Relaxed structures from a DFT study of Nb in place of Zr at the 180° domain wall on (010) in polar orthorhombic (Pca21) ZrO2

They can include metastable forms and reference structures, such as a clean host or a free molecule. Learned potentials proposed many of the starting structures, and made any amorphous part.

The defect with the wall at one place (NbO112Zr55, charge +1), relaxed in r2SCAN+rVV10:
168
Lattice="5.0826 5.2714 0 -5.0826 5.2714 0 0.0007 0.0002 35.3542" pbc="T T T"
O -1.229 1.376 0.218
O -3.77 6.534 0.218
O 1.313 6.534 0.217
O -1.228 6.648 0.218
Zr 0.07 2.812 1.162
Zr -2.471 5.096 1.162
Zr 2.612 5.096 1.162
Zr 0.07 8.084 1.162
O -3.121 3.31 2.133
O 1.961 3.31 2.134
O -0.581 4.598 2.134
O -0.581 9.869 2.134
O -0.567 1.961 2.904
O -3.108 5.945 2.904
O 1.974 5.945 2.904
O -0.567 7.233 2.904
Zr 0.096 0.168 3.866
Zr 0.096 5.44 3.865
Zr -2.445 7.738 3.865
Zr 2.638 7.737 3.865
O -1.175 3.869 4.849
O -3.716 4.035 4.85
O 1.366 4.035 4.849
O -1.175 9.141 4.849
O -1.169 1.23 5.251
O -1.169 6.501 5.251
O -3.71 6.675 5.251
O 1.372 6.675 5.251
Zr 0.092 2.799 6.213
Zr -2.449 5.105 6.213
Zr 2.633 5.105 6.213
Zr 0.092 8.07 6.214
O -3.145 3.331 7.222
O 1.938 3.331 7.222
O -0.603 4.572 7.221
O -0.604 9.842 7.222
O -0.591 1.941 7.944
O -3.131 5.961 7.943
O 1.952 5.959 7.944
O -0.589 7.213 7.944
Zr 0.103 0.162 8.914
Zr 0.104 5.432 8.915
Zr -2.437 7.741 8.914
Zr 2.645 7.739 8.915
O -1.168 3.858 9.919
O -3.711 4.042 9.922
O 1.373 4.04 9.923
O -1.167 9.131 9.926
O -1.152 1.218 10.314
O -1.153 6.492 10.311
O -3.694 6.681 10.308
O 1.388 6.681 10.311
Zr 0.104 2.791 11.27
Zr -2.44 5.108 11.266
Zr 2.644 5.104 11.272
Zr 0.104 8.065 11.269
O -3.143 3.338 12.294
O 1.937 3.335 12.299
O -0.606 4.562 12.287
O -0.61 9.827 12.313
O -0.581 1.936 13.011
O -3.124 5.967 13.003
O 1.961 5.963 13.004
O -0.579 7.211 13.007
Zr 0.126 0.159 13.977
Zr 0.115 5.421 13.959
Zr -2.411 7.741 13.974
Zr 2.665 7.744 13.964
O -1.149 3.846 14.989
O -3.689 4.049 14.991
O 1.388 4.047 14.986
O -1.143 9.118 15.053
O -1.129 1.206 15.395
O -1.131 6.465 15.361
O -3.669 6.688 15.371
O 1.404 6.678 15.362
Zr 0.128 2.791 16.329
Zr -2.422 5.104 16.337
Zr 2.638 5.116 16.325
Zr 0.138 8.028 16.336
O -3.105 3.307 17.327
O 1.974 3.334 17.341
O -0.601 4.538 17.37
O -0.528 9.876 17.462
O 1.938 5.973 18.03
O -0.634 7.19 18.021
O -0.526 1.891 18.088
O -3.22 5.934 18.069
Nb 0.102 0.161 19.047
Zr 0.112 5.437 19.048
Zr -2.446 7.746 19.044
Zr 2.668 7.743 19.021
O -1.17 3.837 20.033
O -3.737 4.117 19.965
O 1.39 4.059 20.017
O -1.133 9.155 19.975
O 3.964 6.421 20.338
O -1.162 6.508 20.406
O -3.726 6.674 20.389
O 1.406 6.716 20.397
Zr 0.115 2.814 21.413
Zr -2.435 5.119 21.41
Zr 2.647 5.106 21.413
Zr 0.102 8.083 21.407
O -3.115 3.327 22.329
O 1.979 3.312 22.343
O -0.565 4.603 22.355
O -0.579 9.862 22.353
O -0.621 1.946 23.082
O -3.145 5.965 23.106
O 1.937 5.961 23.105
O -0.598 7.234 23.108
Zr 0.055 0.179 24.112
Zr 0.057 5.453 24.115
Zr -2.479 7.739 24.119
Zr 2.593 7.741 24.105
O 1.294 3.898 25.026
O -1.249 4.018 25.027
O 3.836 4.022 25.033
O 1.292 9.171 25.023
O -1.222 1.274 25.46
O 1.32 1.378 25.468
O -1.221 6.541 25.47
O 1.323 6.652 25.469
Zr 0.025 2.818 26.439
Zr -2.515 5.099 26.439
Zr 2.567 5.103 26.439
Zr 0.027 8.091 26.441
O -1.869 3.31 27.383
O -4.409 4.608 27.382
O 0.673 4.609 27.381
O -1.869 8.582 27.383
O 0.675 1.964 28.157
O -1.866 5.954 28.156
O 3.219 5.955 28.154
O 0.675 7.235 28.158
Zr 0.015 0.174 29.145
Zr 0.015 5.445 29.144
Zr -2.526 7.743 29.143
Zr 2.557 7.743 29.145
O 1.279 3.879 30.092
O -1.262 4.036 30.093
O 3.821 4.037 30.092
O 1.279 9.151 30.092
O -1.254 1.398 30.506
O -3.795 6.517 30.507
O 1.288 6.516 30.506
O -1.253 6.67 30.507
Zr 0.015 2.81 31.488
Zr -2.526 5.104 31.487
Zr 2.557 5.104 31.487
Zr 0.015 8.081 31.487
O -1.867 3.311 32.442
O -4.408 4.602 32.442
O 0.674 4.602 32.442
O -1.867 8.582 32.441
O 0.688 1.966 33.217
O -1.853 5.947 33.217
O 3.23 5.947 33.216
O 0.688 7.237 33.216
Zr 0.04 0.178 34.191
Zr 0.04 5.449 34.191
Zr -2.501 7.733 34.191
Zr 2.582 7.733 34.191
O -1.201 3.897 35.13
O -3.743 4.013 35.13
O 1.34 4.013 35.13
O -1.201 9.168 35.13
